Relaxed structures: Pm-3m SrTiO3(110) on Cc Cu2SnS3(010)

2 cells of SrTiO3(110) on 1 of Cu2SnS3(010), with [1-1-1] along [100]; the film is strained by −1.8% and −2.2% in the plane and +1.4% along its normal. The learned potential PET-MAD placed the film on the substrate, for up to three pairs of terminations. DFT then relaxed up to 6 Å on each side of the interface, with the rest of the substrate held and the rest of the film rigid, and the same atoms of each slab alone.

The strained slab of Pm-3m SrTiO3(110) alone (42 O, 14 Sr and 14 Ti atoms), relaxed in r2SCAN+rVV10:
70
Lattice="6.6126 0 0 2.2248 6.2501 0 0 0 32" pbc="T T F"
O 0.99 0.704 6.549
O 5.408 3.829 6.55
O 3.601 0.209 7.395
O 1.407 3.334 7.395
Ti 2.147 1.519 7.564
Sr 5.606 1.631 7.649
Ti 6.566 4.644 7.564
Sr 3.412 4.756 7.649
O 3.563 2.524 8.913
O 7.982 5.649 8.913
O 1.381 0.977 9.13
O 5.799 4.102 9.13
Ti 0.095 0.069 10.388
Sr 3.434 0.091 10.44
O 5.691 1.688 10.392
Sr 1.24 3.216 10.44
Ti 4.513 3.194 10.388
O 3.497 4.813 10.392
O 1.229 0.871 11.842
O 3.439 2.433 11.761
O 5.647 3.996 11.842
O 7.858 5.558 11.761
O 3.435 0.092 13.197
Ti 2.338 1.654 13.197
Sr 5.644 1.654 13.197
O 1.241 3.217 13.197
Sr 3.45 4.779 13.197
Ti 6.756 4.779 13.197
O 1.233 0.873 14.595
O 3.442 2.435 14.595
O 5.652 3.998 14.595
O 7.861 5.56 14.595
Ti 0.128 0.092 15.994
Sr 3.435 0.092 15.994
O 5.644 1.654 15.994
Sr 1.241 3.217 15.994
Ti 4.547 3.217 15.994
O 3.45 4.779 15.994
O 1.233 0.873 17.393
O 3.442 2.435 17.393
O 5.652 3.998 17.393
O 7.861 5.56 17.393
O 3.435 0.092 18.791
Ti 2.338 1.654 18.791
Sr 5.644 1.654 18.791
O 1.241 3.217 18.791
Sr 3.45 4.779 18.791
Ti 6.756 4.779 18.791
O 1.233 0.873 20.19
O 3.442 2.435 20.19
O 5.652 3.998 20.19
O 7.861 5.56 20.19
Sr 3.413 0.073 21.549
Sr 1.219 3.198 21.549
Ti 0.078 0.052 21.601
O 5.662 1.666 21.592
Ti 4.497 3.177 21.601
O 3.468 4.791 21.592
O 1.348 0.956 22.879
O 5.767 4.081 22.879
O 3.533 2.501 23.064
O 7.952 5.627 23.064
Sr 5.578 1.607 24.332
Sr 3.384 4.733 24.332
Ti 2.116 1.495 24.44
Ti 6.534 4.62 24.44
O 3.576 0.19 24.616
O 1.382 3.316 24.616
O 0.959 0.68 25.459
O 5.378 3.805 25.459

The interface (16 Cu, 42 O, 24 S, 8 Sn, 14 Sr and 14 Ti atoms), relaxed in r2SCAN+rVV10:
118
Lattice="6.6126 0 0 2.2248 6.2501 0 0 0 57.6" pbc="T T F"
S 7.853 5.85 7.009
Cu 5.997 5.852 7.995
Sn 6.596 0.063 9.089
S 6.681 2.545 9.242
S 4.474 5.455 9.408
Cu 4.704 3.302 9.897
S 3.438 2.267 11.35
S 7.761 5.602 11.305
Cu 5.567 6.237 11.262
Sn 1.182 3.097 11.368
S 4.395 5.463 13.05
Cu 0.053 0.058 13.194
Cu 4.472 3.183 13.165
S 6.589 2.338 13.308
S 3.286 2.465 15.011
Sn 5.614 6.213 14.976
Cu 7.702 3.196 15.111
S 7.902 5.477 15.073
Cu 6.589 0.071 16.981
S 6.789 2.352 17.019
Sn 4.502 3.088 17.115
S 4.399 5.59 17.08
S 7.702 5.463 18.783
Cu 3.36 0.058 18.927
Cu 1.166 3.183 18.897
S 3.283 2.338 19.041
S 6.592 2.465 20.744
Sn 2.308 6.213 20.709
Cu 4.396 3.196 20.843
S 4.595 5.477 20.805
Cu 3.283 0.071 22.714
S 3.483 2.352 22.752
Sn 1.195 3.088 22.848
S 7.705 5.59 22.813
S 4.395 5.463 24.516
Cu 4.472 3.183 24.63
Cu 0.053 0.058 24.66
S 6.586 2.328 24.763
S 3.384 2.453 26.541
Cu 1.19 3.072 26.537
S 7.842 5.375 26.46
Sn 5.585 6.222 26.46
Cu 0.162 0.371 27.81
S 6.875 2.473 28.521
S 4.345 5.581 28.526
Sn 4.55 3.091 28.75
Cu 1.348 1.086 29.876
S 3.266 2.109 30.46
O 5.609 3.826 31.65
O 1.039 0.574 31.664
Ti 4.442 2.997 32.683
O 3.045 4.35 32.749
O 5.262 1.222 32.762
Sr 7.614 2.864 32.778
Sr 5.395 6.038 32.763
Ti 2.181 6.068 32.894
O 7.426 5.103 34.008
O 3.022 1.982 34.069
O 0.821 0.418 34.34
O 5.234 3.556 34.287
Ti 6.485 4.437 35.546
Ti 2.109 1.339 35.562
Sr 5.359 1.325 35.59
O 7.546 2.85 35.556
Sr 3.187 4.417 35.594
O 5.358 5.973 35.566
O 3.19 2.107 36.92
O 7.608 5.226 36.896
O 0.983 0.545 37.021
O 5.396 3.663 37
O 5.375 1.311 38.355
Ti 4.278 2.874 38.355
Sr 7.585 2.874 38.355
O 3.181 4.436 38.355
Sr 5.391 5.999 38.355
Ti 8.697 5.999 38.355
O 0.964 0.53 39.754
O 3.174 2.093 39.754
O 5.383 3.655 39.754
O 7.592 5.218 39.754
Ti 2.069 1.311 41.152
Sr 5.375 1.311 41.152
O 7.585 2.874 41.152
Sr 3.181 4.436 41.152
Ti 6.488 4.436 41.152
O 5.391 5.999 41.152
O 0.964 0.53 42.551
O 3.174 2.093 42.551
O 5.383 3.655 42.551
O 7.592 5.218 42.551
O 5.375 1.311 43.95
Ti 4.278 2.874 43.95
Sr 7.585 2.874 43.95
O 3.181 4.436 43.95
Sr 5.391 5.999 43.95
Ti 8.697 5.999 43.95
O 0.964 0.53 45.348
O 3.174 2.093 45.348
O 5.383 3.655 45.348
O 7.592 5.218 45.348
Sr 5.397 1.33 46.707
Sr 3.203 4.455 46.707
Ti 2.119 1.351 46.759
O 7.567 2.862 46.751
Ti 6.538 4.476 46.759
O 5.373 5.987 46.751
O 0.849 0.448 48.038
O 5.268 3.573 48.038
O 3.083 2.027 48.222
O 7.501 5.152 48.222
Sr 7.65 2.921 49.491
Sr 5.456 6.046 49.491
Ti 4.5 3.033 49.599
Ti 2.306 6.158 49.599
O 5.234 1.213 49.775
O 3.04 4.338 49.775
O 1.238 0.723 50.618
O 5.657 3.848 50.618
